Relaxed structures from a DFT study of an adatom of F on free-standing monolayer InSe

They can include metastable forms and reference structures, such as a clean host or a free molecule. Learned potentials proposed many of the starting structures, and made any amorphous part.

A slab (FIn72Se72, net moment 1 μB), relaxed in r2SCAN+rVV10:
145
Lattice="24.0428 0 0 -12.0214 20.8217 0 0 0 21" pbc="T T F"
Se 4.005 2.31 7.837
Se 8.013 2.315 7.833
Se 12.019 2.316 7.836
Se 16.019 2.324 7.825
Se 20.022 2.389 7.793
Se -2.001 5.811 7.799
Se 1.997 5.784 7.839
Se 6.007 5.783 7.835
Se 10.016 5.785 7.834
Se 14.024 5.79 7.835
Se 18.031 5.798 7.846
Se -4.006 9.26 7.84
Se 0.003 9.26 7.841
Se 4.005 9.252 7.833
Se 8.013 9.252 7.832
Se 12.022 9.254 7.832
Se 16.03 9.26 7.831
Se -6.005 12.726 7.832
Se -1.999 12.728 7.833
Se 2.006 12.727 7.832
Se 6.01 12.721 7.832
Se 10.021 12.72 7.829
Se 14.032 12.721 7.827
Se -8.007 16.192 7.833
Se -4 16.195 7.831
Se 0.006 16.198 7.834
Se 4.007 16.196 7.822
Se 8.017 16.183 7.819
Se 12.033 16.186 7.838
Se 10.078 19.616 7.788
Se -9.992 19.656 7.793
Se -6.002 19.666 7.836
Se -1.998 19.667 7.832
Se 2.005 19.666 7.824
Se -0.015 2.304 7.864
Se 6.006 19.664 7.896
In 20.143 0.06 8.954
In 8.019 0.003 9.109
In 12.023 0.001 9.107
In 16.001 0.024 9.114
In -2.007 3.505 9.121
In 2 3.468 9.112
In 6.006 3.468 9.11
In 10.013 3.472 9.11
In 14.018 3.479 9.11
In 18.012 3.484 9.112
In -3.988 6.943 9.112
In -0.012 6.941 9.111
In 4.002 6.938 9.111
In 8.01 6.939 9.109
In 12.018 6.943 9.11
In 16.024 6.952 9.112
In -6.01 10.415 9.111
In -2.001 10.416 9.112
In 2.007 10.414 9.111
In 6.009 10.406 9.107
In 10.017 10.407 9.106
In 14.026 10.412 9.108
In -8.01 13.88 9.107
In -4.003 13.884 9.108
In 0.003 13.883 9.108
In 4.008 13.882 9.105
In 8.017 13.872 9.103
In 12.029 13.871 9.105
In 6.016 17.315 9.111
In 10.02 17.328 9.105
In -10.006 17.367 9.102
In -6.004 17.351 9.107
In -2 17.354 9.108
In 2.009 17.355 9.106
In -11.993 20.801 9.121
In -8.02 20.812 9.105
F 21.588 0.897 10.495
In 8.019 0.003 11.893
In 12.022 0.001 11.894
In 16.001 0.022 11.89
In -2.007 3.503 11.885
In 2 3.469 11.895
In 6.006 3.468 11.895
In 10.013 3.472 11.894
In 14.019 3.479 11.896
In 18.012 3.484 11.895
In -3.988 6.942 11.9
In -0.012 6.94 11.901
In 4.001 6.939 11.896
In 8.01 6.939 11.894
In 12.018 6.943 11.894
In 16.023 6.953 11.895
In -6.01 10.415 11.895
In -2.002 10.416 11.897
In 2.006 10.413 11.894
In 6.009 10.406 11.892
In 10.017 10.407 11.891
In 14.026 10.412 11.893
In -8.01 13.879 11.891
In -4.003 13.883 11.894
In 0.003 13.883 11.893
In 4.007 13.881 11.892
In 8.017 13.871 11.889
In 12.029 13.871 11.888
In 6.016 17.315 11.886
In 10.019 17.328 11.887
In -10.006 17.366 11.891
In -6.004 17.351 11.891
In -2 17.354 11.892
In 2.009 17.354 11.892
In -11.993 20.8 11.881
In -8.019 20.813 11.895
In 20.133 0.056 12.042
Se -0.015 2.303 13.141
Se 6.003 19.658 13.111
Se 4.005 2.309 13.168
Se 8.013 2.314 13.17
Se 12.019 2.315 13.167
Se 16.019 2.322 13.18
Se 20.022 2.384 13.21
Se -2.002 5.808 13.212
Se 1.998 5.784 13.17
Se 6.008 5.783 13.169
Se 10.016 5.785 13.17
Se 14.023 5.789 13.171
Se 18.03 5.797 13.163
Se -4.007 9.261 13.169
Se 0.004 9.261 13.168
Se 4.007 9.254 13.171
Se 8.014 9.253 13.168
Se 12.021 9.256 13.169
Se 16.028 9.261 13.174
Se -6.007 12.728 13.169
Se -1.999 12.73 13.171
Se 2.007 12.728 13.169
Se 6.011 12.722 13.164
Se 10.021 12.721 13.165
Se 14.03 12.722 13.17
Se -8.008 16.192 13.162
Se -4 16.196 13.169
Se 0.007 16.199 13.166
Se 4.008 16.194 13.174
Se 8.019 16.181 13.174
Se 12.032 16.186 13.154
Se 10.074 19.616 13.205
Se -9.993 19.653 13.205
Se -6.002 19.665 13.164
Se -1.999 19.666 13.169
Se 2.004 19.665 13.176

A slab (FIn72Se72, net moment 1 μB), relaxed in HSE06:
145
Lattice="24.2335 0 0 -12.1167 20.9868 0 0 0 21" pbc="T T F"
Se 4.034 2.327 7.842
Se 8.076 2.332 7.838
Se 12.115 2.334 7.842
Se 16.148 2.34 7.838
Se 20.178 2.411 7.788
Se 2.013 5.827 7.841
Se 6.054 5.826 7.839
Se 10.095 5.83 7.839
Se 14.135 5.834 7.84
Se -2.018 5.852 7.808
Se -4.038 9.333 7.842
Se 0.004 9.333 7.842
Se 4.038 9.324 7.837
Se 8.077 9.324 7.838
Se 12.118 9.327 7.839
Se 16.157 9.333 7.836
Se -6.053 12.828 7.838
Se -2.015 12.83 7.837
Se 2.024 12.828 7.837
Se 6.059 12.821 7.84
Se 10.101 12.821 7.837
Se 14.142 12.822 7.834
Se -8.072 16.321 7.841
Se -4.032 16.325 7.837
Se 0.007 16.327 7.841
Se 4.043 16.325 7.836
Se 8.081 16.311 7.834
Se 12.127 16.315 7.849
Se -10.077 19.812 7.809
Se -6.051 19.821 7.841
Se -2.014 19.823 7.838
Se 2.024 19.824 7.838
Se 10.158 19.768 7.789
Se -0.018 2.321 7.867
Se 18.173 5.842 7.852
Se 6.049 19.815 7.88
In 20.29 0.056 8.913
In 8.082 0.001 9.093
In 12.118 0.001 9.093
In 16.138 0.02 9.103
In -2.026 3.527 9.106
In 2.013 3.494 9.095
In 6.052 3.494 9.092
In 10.091 3.499 9.093
In 14.128 3.506 9.096
In 18.158 3.511 9.1
In -4.022 6.999 9.093
In -0.01 6.996 9.091
In 4.033 6.991 9.092
In 8.073 6.992 9.092
In 12.113 6.997 9.093
In 16.151 7.007 9.096
In -6.057 10.497 9.093
In -2.016 10.499 9.093
In 2.023 10.495 9.092
In 6.057 10.487 9.091
In 10.097 10.489 9.092
In 14.138 10.494 9.092
In -8.074 13.99 9.092
In -4.034 13.994 9.092
In 0.004 13.993 9.092
In 4.041 13.991 9.092
In 8.081 13.98 9.092
In 12.125 13.98 9.092
In -10.086 17.501 9.091
In -6.052 17.489 9.092
In -2.016 17.491 9.092
In 2.025 17.492 9.094
In 6.067 17.462 9.102
In 10.1 17.467 9.096
In -12.096 20.967 9.106
In -8.082 20.977 9.091
F 21.674 0.865 10.498
In 8.081 0.002 11.891
In 12.117 0.002 11.893
In 16.139 0.019 11.894
In -2.027 3.526 11.888
In 2.013 3.494 11.892
In 6.052 3.494 11.891
In 10.091 3.499 11.892
In 14.129 3.506 11.895
In 18.159 3.511 11.899
In -4.022 6.999 11.896
In -0.011 6.995 11.894
In 4.033 6.991 11.891
In 8.073 6.992 11.891
In 12.113 6.997 11.892
In 16.151 7.007 11.893
In -6.057 10.497 11.891
In -2.016 10.498 11.892
In 2.023 10.494 11.89
In 6.057 10.486 11.89
In 10.097 10.488 11.891
In 14.138 10.493 11.891
In -8.074 13.99 11.89
In -4.034 13.993 11.891
In 0.004 13.992 11.891
In 4.041 13.99 11.892
In 8.081 13.979 11.892
In 12.124 13.979 11.89
In -10.086 17.502 11.894
In -6.053 17.489 11.891
In -2.016 17.491 11.891
In 2.025 17.492 11.893
In 6.067 17.463 11.892
In 10.099 17.468 11.894
In -12.099 20.966 11.885
In -8.084 20.978 11.895
In 20.286 0.055 12.091
Se -0.016 2.322 13.123
Se 4.034 2.327 13.144
Se 8.075 2.333 13.146
Se 12.113 2.334 13.146
Se 2.013 5.828 13.144
Se 6.054 5.827 13.144
Se 10.094 5.83 13.146
Se 14.134 5.836 13.149
Se 18.173 5.845 13.141
Se -4.038 9.335 13.144
Se 0.004 9.333 13.142
Se 4.038 9.324 13.145
Se 8.077 9.324 13.145
Se 12.117 9.328 13.145
Se 16.156 9.334 13.15
Se -6.054 12.828 13.145
Se -2.015 12.83 13.146
Se 2.023 12.827 13.145
Se 6.059 12.82 13.143
Se 10.101 12.819 13.146
Se 14.142 12.822 13.148
Se -8.072 16.32 13.142
Se -4.033 16.324 13.146
Se 0.006 16.326 13.144
Se 12.127 16.313 13.136
Se -6.052 19.821 13.142
Se -2.016 19.822 13.146
Se 6.043 19.811 13.123
Se 16.146 2.341 13.158
Se 20.18 2.413 13.212
Se -2.016 5.854 13.181
Se 4.041 16.321 13.151
Se 8.082 16.309 13.155
Se -10.077 19.811 13.179
Se 2.02 19.822 13.152
Se 10.159 19.766 13.207

A slab (FIn72Se72, charge +1), relaxed in HSE06:
145
Lattice="24.2335 0 0 -12.1167 20.9868 0 0 0 21" pbc="T T F"
Se 4.056 2.341 6.597
Se 8.085 2.334 6.593
Se 12.117 2.33 6.588
Se 16.149 2.334 6.592
Se 20.178 2.341 6.596
Se 0 2.505 6.569
Se -2.024 5.826 6.622
Se 2.025 5.826 6.623
Se 6.064 5.834 6.593
Se 10.1 5.831 6.587
Se 14.134 5.831 6.587
Se 18.17 5.834 6.592
Se -4.038 9.332 6.587
Se 0 9.321 6.597
Se 4.039 9.332 6.587
Se 8.077 9.328 6.589
Se 12.117 9.325 6.587
Se 16.157 9.328 6.588
Se -6.054 12.824 6.587
Se -2.019 12.825 6.595
Se 2.02 12.825 6.594
Se 6.055 12.824 6.587
Se 10.096 12.818 6.593
Se 14.138 12.818 6.593
Se -8.083 16.32 6.624
Se -4.044 16.326 6.597
Se 0 16.323 6.594
Se 4.044 16.326 6.597
Se 8.084 16.32 6.623
Se 12.117 16.304 6.598
Se -9.947 19.734 6.571
Se 9.947 19.734 6.57
Se -6.059 19.827 6.624
Se -2.016 19.817 6.587
Se 2.016 19.818 6.587
Se 6.059 19.827 6.623
In 0 0 6.835
In 12.117 0.001 7.846
In 10.109 3.505 7.847
In 14.126 3.505 7.847
In 8.09 7.001 7.847
In 12.117 6.995 7.845
In 16.144 7.001 7.847
In -6.059 10.493 7.846
In 6.06 10.493 7.846
In 10.099 10.48 7.847
In 14.135 10.48 7.847
In 8.108 0.007 7.855
In 16.126 0.007 7.854
In 4.119 0.064 7.913
In 20.115 0.064 7.912
In 2.115 3.535 7.912
In 6.097 3.52 7.858
In 18.137 3.52 7.857
In 22.119 3.535 7.911
In 0 7.009 7.871
In 4.06 7.017 7.855
In 20.174 7.018 7.854
In -2.019 10.496 7.851
In 2.02 10.496 7.851
In 12.117 13.947 7.858
In -4.037 13.989 7.851
In 0 13.991 7.85
In 4.037 13.989 7.851
In 8.07 13.962 7.855
In 16.165 13.962 7.855
In 10.113 17.388 7.912
In 14.121 17.388 7.913
In -6.046 17.482 7.872
In -2.017 17.488 7.851
In 2.017 17.488 7.851
In 6.047 17.482 7.871
In 12.117 0 10.647
In 10.108 3.505 10.647
In 14.127 3.505 10.647
In 8.089 7 10.647
In 12.117 6.995 10.646
In 16.145 7 10.647
In -6.058 10.493 10.647
In 6.059 10.493 10.647
In 10.099 10.481 10.647
In 14.135 10.481 10.648
In 0 13.991 10.649
In 4.067 0.036 10.708
In 8.105 0.005 10.653
In 16.129 0.005 10.652
In 20.168 0.037 10.707
In 2.064 3.502 10.707
In 6.087 3.514 10.661
In 18.147 3.514 10.661
In 22.169 3.502 10.706
In 0 7.009 10.666
In 4.057 7.016 10.652
In 20.177 7.016 10.652
In -2.02 10.497 10.651
In 2.021 10.497 10.651
In -4.036 13.988 10.652
In 4.037 13.988 10.651
In 8.069 13.965 10.653
In 12.117 13.958 10.662
In 16.165 13.965 10.653
In 10.115 17.448 10.707
In 14.119 17.447 10.708
In -6.047 17.482 10.667
In -2.016 17.488 10.652
In 2.016 17.488 10.651
In 6.047 17.482 10.666
Se 8.092 2.335 11.908
Se 12.117 2.33 11.902
Se 16.143 2.334 11.907
Se 6.068 5.839 11.907
Se 10.101 5.831 11.904
Se 14.133 5.831 11.904
Se 18.167 5.839 11.907
Se -2.035 5.85 11.904
Se 2.036 5.85 11.905
Se -4.041 9.336 11.909
Se 0 9.335 11.911
Se 4.042 9.336 11.909
Se 8.077 9.328 11.902
Se 12.117 9.323 11.904
Se 16.157 9.328 11.902
Se -6.051 12.818 11.909
Se -2.018 12.826 11.904
Se 2.018 12.826 11.904
Se 6.052 12.818 11.909
Se 10.094 12.812 11.907
Se 14.141 12.812 11.908
Se -8.067 16.298 11.906
Se -4.031 16.319 11.911
Se 0 16.321 11.904
Se 4.032 16.319 11.911
Se 8.068 16.298 11.905
Se -6.031 19.824 11.905
Se -2.01 19.818 11.909
Se 2.011 19.818 11.909
Se 6.032 19.824 11.904
Se 4.071 2.35 11.955
Se 20.163 2.35 11.955
Se 12.117 16.286 11.955
Se 0 2.561 12.053
Se -9.897 19.705 12.054
Se 9.898 19.706 12.053
In 0 -0.001 12.481
F 0 0.001 14.431

A slab (FIn72Se72, charge +1), relaxed in HSE06:
145
Lattice="24.2335 0 0 -12.1167 20.9868 0 0 0 21" pbc="T T F"
Se 0 2.51 6.863
Se -2.07 5.991 6.901
Se 2.069 5.991 6.901
Se 4.141 2.265 7.049
Se 20.092 2.265 7.05
Se 6.087 5.841 7.134
Se 18.146 5.841 7.133
Se -4.075 9.394 7.126
Se 0 9.418 7.072
Se 4.075 9.394 7.126
Se 8.108 2.322 7.177
Se 12.117 2.329 7.192
Se 16.126 2.322 7.178
Se 10.109 5.834 7.181
Se 14.124 5.834 7.181
Se 12.117 9.347 7.211
Se 8.097 9.355 7.187
Se 16.136 9.354 7.187
Se -6.09 12.877 7.217
Se -2.035 12.879 7.169
Se 2.035 12.879 7.169
Se 6.089 12.877 7.217
Se 0 16.348 7.206
Se -4.068 16.352 7.235
Se 4.068 16.352 7.235
Se -2.021 19.82 7.205
Se 2.021 19.82 7.205
Se 10.113 12.861 7.259
Se 14.12 12.861 7.259
Se -8.139 16.393 7.325
Se 8.139 16.393 7.325
Se 12.116 16.374 7.349
Se -6.079 19.823 7.259
Se 6.079 19.823 7.26
Se -10.156 19.9 7.473
Se 10.155 19.9 7.473
In 2.121 3.638 8.022
In 22.112 3.638 8.023
In 0 7.043 8.21
In 0 0.372 8.338
In -4.057 7.046 8.329
In 4.056 7.046 8.329
In 6.084 3.509 8.38
In 10.109 3.507 8.444
In 14.124 3.507 8.444
In 18.149 3.509 8.38
In 8.093 7.012 8.42
In 12.117 7.005 8.449
In 16.14 7.012 8.42
In -6.079 10.526 8.436
In -2.029 10.529 8.373
In 2.029 10.529 8.373
In 6.079 10.526 8.436
In 0 14.008 8.438
In 8.094 0.007 8.464
In 12.117 0.003 8.456
In 16.139 0.007 8.464
In 4.094 0.063 8.54
In 20.14 0.063 8.54
In 10.103 10.505 8.476
In 14.13 10.505 8.476
In -8.092 14.014 8.516
In -4.047 14.011 8.466
In 4.047 14.011 8.467
In 8.092 14.014 8.516
In 12.117 13.999 8.55
In -6.06 17.502 8.536
In -2.022 17.496 8.472
In 2.022 17.496 8.472
In 6.06 17.502 8.536
In 10.13 17.495 8.664
In 14.103 17.495 8.664
Se -0.001 1.625 10.735
In 2.21 3.506 10.8
In 22.023 3.506 10.8
In 0 6.949 11.012
In -4.005 6.953 11.135
In 4.004 6.953 11.135
In 6.058 3.489 11.189
In 10.097 3.5 11.244
In 14.136 3.5 11.244
In 18.174 3.489 11.19
In 8.074 6.988 11.219
In 12.116 6.987 11.25
In 16.16 6.988 11.219
In -2.011 10.468 11.171
In 2.011 10.468 11.171
In 6.042 10.46 11.235
In 18.191 10.459 11.235
In 0 13.973 11.237
In 4.053 -0.001 11.34
In 20.181 -0.001 11.341
In 10.091 10.47 11.277
In 14.142 10.47 11.277
In 8.057 13.948 11.314
In 16.176 13.948 11.314
In -4.027 13.97 11.266
In 4.027 13.97 11.267
In -6.044 17.472 11.333
In -2.015 17.479 11.273
In 2.014 17.479 11.273
In 6.043 17.473 11.333
In -4.024 20.981 11.263
In 0 20.984 11.257
In 4.024 20.981 11.263
In 12.117 13.948 11.353
In 10.098 17.413 11.455
In 14.135 17.413 11.455
Se -1.944 5.676 12.275
Se 1.944 5.675 12.275
Se 3.938 2.398 12.425
Se 20.295 2.398 12.425
Se 6.016 5.819 12.424
Se 18.217 5.819 12.424
Se 0 9.222 12.362
Se -3.998 9.254 12.43
Se 3.998 9.254 12.429
Se 8.051 2.343 12.486
Se 12.116 2.335 12.501
Se 16.182 2.343 12.486
Se 10.083 5.828 12.494
Se 14.15 5.828 12.494
Se 8.055 9.299 12.501
Se 12.117 9.306 12.522
Se 16.178 9.299 12.501
Se -6.024 12.771 12.527
Se -2.004 12.769 12.48
Se 2.004 12.769 12.48
Se 6.023 12.771 12.527
Se -4.014 16.295 12.545
Se 0 16.296 12.514
Se 4.013 16.295 12.545
Se -2.013 19.818 12.522
Se 2.012 19.818 12.522
Se 10.079 12.784 12.569
Se 14.154 12.784 12.569
Se -8.028 16.26 12.61
Se 8.028 16.26 12.61
Se -6.029 19.829 12.56
Se 6.029 19.829 12.561
Se 12.117 16.253 12.693
Se -9.866 19.674 12.832
Se 9.866 19.674 12.832
In 12.117 20.927 12.756
F 0.001 1.323 14.137

A slab (FIn72Se72, net moment 1 μB), relaxed in HSE06:
145
Lattice="24.2335 0 0 -12.1167 20.9868 0 0 0 21" pbc="T T F"
Se 4.04 2.332 6.62
Se 8.078 2.335 6.607
Se 12.117 2.332 6.603
Se 16.156 2.335 6.607
Se 20.194 2.332 6.62
Se 0 2.362 6.628
Se -2.022 5.831 6.622
Se 2.023 5.831 6.622
Se 6.061 5.828 6.607
Se 10.098 5.83 6.601
Se 14.136 5.83 6.601
Se 18.173 5.828 6.607
Se -4.038 9.33 6.6
Se 0 9.326 6.607
Se 4.039 9.33 6.6
Se 8.078 9.328 6.603
Se 12.117 9.327 6.601
Se 16.156 9.328 6.603
Se -6.056 12.824 6.6
Se -2.019 12.825 6.605
Se 2.02 12.825 6.605
Se 6.056 12.824 6.6
Se 10.1 12.825 6.607
Se 14.134 12.825 6.607
Se -8.078 16.32 6.622
Se -4.04 16.324 6.606
Se 0 16.323 6.605
Se 4.04 16.324 6.606
Se 8.079 16.32 6.622
Se 12.117 16.323 6.62
Se -10.071 19.806 6.628
Se -6.055 19.823 6.622
Se -2.017 19.82 6.6
Se 2.018 19.82 6.6
Se 6.056 19.823 6.622
Se 10.071 19.806 6.628
In 0 0 7.864
In 4.05 0.005 7.877
In 8.09 0.003 7.862
In 12.117 0 7.856
In 16.144 0.003 7.862
In 20.184 0.005 7.877
In 2.029 3.505 7.878
In 6.064 3.501 7.867
In 10.1 3.5 7.858
In 14.134 3.5 7.858
In 18.17 3.501 7.867
In 22.205 3.505 7.877
In 0 7.001 7.871
In 4.048 7.005 7.862
In 8.081 6.996 7.858
In 12.117 6.996 7.856
In 16.153 6.996 7.858
In 20.186 7.005 7.862
In -6.058 10.494 7.856
In -2.02 10.494 7.86
In 2.02 10.494 7.86
In 6.058 10.494 7.856
In 10.099 10.491 7.858
In 14.135 10.491 7.858
In -4.039 13.991 7.86
In 0 13.991 7.859
In 4.039 13.991 7.86
In 8.075 13.979 7.862
In 12.117 13.985 7.867
In 16.159 13.979 7.862
In -6.053 17.486 7.871
In -2.019 17.49 7.859
In 2.019 17.49 7.859
In 6.054 17.486 7.871
In 10.096 17.477 7.877
In 14.138 17.477 7.877
In 4.051 0.03 10.673
In 8.092 0.001 10.659
In 12.117 -0.001 10.655
In 16.142 0.001 10.659
In 20.184 0.03 10.673
In 2.051 3.493 10.674
In 6.071 3.505 10.668
In 10.101 3.501 10.657
In 14.133 3.501 10.657
In 18.163 3.505 10.668
In 22.183 3.493 10.673
In -4.046 7.007 10.659
In 0 6.996 10.669
In 4.047 7.007 10.659
In 8.082 6.997 10.657
In 12.117 6.996 10.655
In 16.152 6.997 10.657
In -6.057 10.494 10.656
In -2.019 10.494 10.66
In 2.02 10.494 10.66
In 6.058 10.494 10.656
In 10.098 10.49 10.657
In 14.136 10.49 10.657
In -8.071 13.979 10.659
In -4.038 13.991 10.659
In 0 13.991 10.658
In 4.039 13.991 10.659
In 8.072 13.979 10.659
In 12.117 13.978 10.668
In -6.057 17.489 10.668
In -2.019 17.489 10.659
In 2.02 17.489 10.659
In 6.058 17.489 10.668
In 10.118 17.465 10.673
In 14.117 17.465 10.673
Se 4.056 2.342 11.945
Se 8.087 2.333 11.915
Se 12.117 2.331 11.909
Se 16.148 2.333 11.915
Se 20.178 2.342 11.945
Se -2.033 5.841 11.909
Se 2.033 5.841 11.909
Se 6.064 5.836 11.915
Se 10.1 5.831 11.911
Se 14.134 5.831 11.911
Se 18.17 5.837 11.915
Se -4.041 9.334 11.915
Se 0 9.331 11.915
Se 4.041 9.334 11.915
Se 8.078 9.328 11.909
Se 12.117 9.325 11.911
Se 16.157 9.328 11.909
Se -6.053 12.82 11.915
Se -2.018 12.826 11.911
Se 2.019 12.826 11.911
Se 6.054 12.82 11.915
Se 10.094 12.818 11.915
Se 14.14 12.818 11.915
Se -8.074 16.306 11.908
Se -4.035 16.321 11.915
Se 0 16.322 11.911
Se 4.036 16.321 11.915
Se 8.075 16.306 11.909
Se 12.117 16.304 11.945
Se -6.041 19.827 11.908
Se -2.012 19.82 11.915
Se 2.013 19.82 11.915
Se 6.042 19.827 11.909
Se 0 2.571 12.067
Se -9.889 19.701 12.067
Se 9.89 19.702 12.067
In 0 0 12.438
F 0.001 -0.001 14.4

A slab (FIn72Se72, net moment 1 μB), relaxed in HSE06:
145
Lattice="24.2335 0 0 -12.1167 20.9868 0 0 0 21" pbc="T T F"
Se -2.04 5.916 6.614
Se 2.041 5.916 6.614
Se 4.09 2.302 6.688
Se 20.144 2.302 6.688
Se 0.001 2.389 6.713
Se 6.066 5.837 6.749
Se 18.168 5.837 6.75
Se -4.054 9.36 6.738
Se 0.001 9.371 6.722
Se 4.055 9.36 6.738
Se 8.095 2.336 6.753
Se 12.117 2.336 6.764
Se 16.14 2.336 6.753
Se 10.102 5.838 6.759
Se 14.132 5.838 6.759
Se 8.086 9.343 6.761
Se 12.117 9.339 6.77
Se 16.149 9.343 6.761
Se -6.066 12.846 6.769
Se 6.067 12.846 6.769
Se 10.105 12.842 6.785
Se 14.129 12.842 6.785
Se -2.024 12.853 6.753
Se 2.025 12.853 6.753
Se -8.094 16.342 6.814
Se -4.045 16.338 6.774
Se 0.001 16.338 6.769
Se 4.046 16.338 6.774
Se 8.095 16.342 6.814
Se 12.117 16.351 6.831
Se -10.085 19.833 6.79
Se -6.061 19.83 6.803
Se -2.016 19.825 6.764
Se 2.017 19.825 6.764
Se 6.062 19.83 6.803
Se 10.085 19.833 6.789
In 2.078 3.578 7.835
In 22.157 3.578 7.835
In 0 7.007 7.909
In 4.028 0.015 8.036
In 8.091 0.012 8.023
In 12.117 0.005 8.02
In 16.144 0.012 8.023
In 20.207 0.015 8.036
In 6.063 3.495 7.987
In 10.102 3.507 8.016
In 14.133 3.507 8.016
In 18.172 3.495 7.987
In -4.031 7.018 7.968
In 4.032 7.018 7.968
In 8.083 7.007 8.007
In 12.117 7.005 8.018
In 16.152 7.007 8.007
In -6.066 10.511 8.013
In -2.025 10.514 7.988
In 2.026 10.514 7.988
In 6.066 10.511 8.013
In 10.1 10.504 8.027
In 14.134 10.504 8.027
In -8.082 13.999 8.041
In -4.042 14.005 8.023
In 0.001 14.003 8.013
In 4.043 14.005 8.023
In 8.083 13.999 8.041
In -6.056 17.495 8.048
In -2.021 17.498 8.026
In 2.022 17.498 8.026
In 6.057 17.495 8.048
In 0 0.074 8.098
In 12.117 14.004 8.053
In -10.099 17.532 8.072
In 10.1 17.532 8.072
In 2.166 3.556 10.621
In 22.068 3.556 10.621
In 0 6.973 10.716
In 4.01 0.018 10.845
In 8.088 0.006 10.818
In 12.117 0.002 10.82
In 16.147 0.006 10.818
In 20.224 0.018 10.845
In 6.067 3.493 10.791
In 10.099 3.505 10.814
In 14.135 3.505 10.815
In 18.167 3.493 10.791
In -4.016 6.988 10.774
In 4.017 6.988 10.774
In 8.077 7 10.805
In 12.117 6.999 10.818
In 16.157 7 10.805
In -6.052 10.488 10.812
In -2.018 10.492 10.785
In 2.019 10.492 10.785
In 6.053 10.488 10.812
In 10.096 10.492 10.827
In 14.139 10.492 10.827
In -8.069 13.977 10.837
In -4.035 13.992 10.823
In 0.001 13.991 10.812
In 4.036 13.992 10.823
In 8.07 13.977 10.837
In -6.056 17.489 10.844
In -2.02 17.492 10.825
In 2.021 17.492 10.825
In 6.057 17.489 10.844
Se 0.001 1.989 10.879
In 12.117 13.977 10.852
In 10.113 17.483 10.874
In 14.121 17.483 10.874
Se -1.986 5.79 12.009
Se 1.987 5.79 12.008
Se 6.04 5.831 12.031
Se 18.194 5.831 12.031
Se -4.023 9.308 12.043
Se 0.001 9.289 12.005
Se 4.024 9.308 12.043
Se 8.075 2.343 12.067
Se 12.117 2.338 12.069
Se 16.159 2.342 12.067
Se 4.016 2.367 12.058
Se 20.219 2.367 12.058
Se 10.092 5.836 12.068
Se 14.142 5.836 12.068
Se 8.07 9.323 12.07
Se 12.117 9.325 12.078
Se 16.164 9.323 12.07
Se -6.044 12.81 12.08
Se -2.013 12.812 12.061
Se 2.014 12.812 12.061
Se 6.045 12.81 12.08
Se 10.091 12.814 12.095
Se 14.143 12.814 12.095
Se -8.067 16.302 12.091
Se -4.031 16.32 12.086
Se 0 16.32 12.072
Se 4.032 16.32 12.087
Se 8.068 16.302 12.091
Se 12.117 16.304 12.129
Se -6.052 19.84 12.067
Se -2.016 19.825 12.079
Se 2.017 19.825 12.079
Se 6.053 19.84 12.067
Se -9.877 19.685 12.334
Se 9.878 19.685 12.334
In 0.001 0.007 12.547
F 0 0.668 14.386
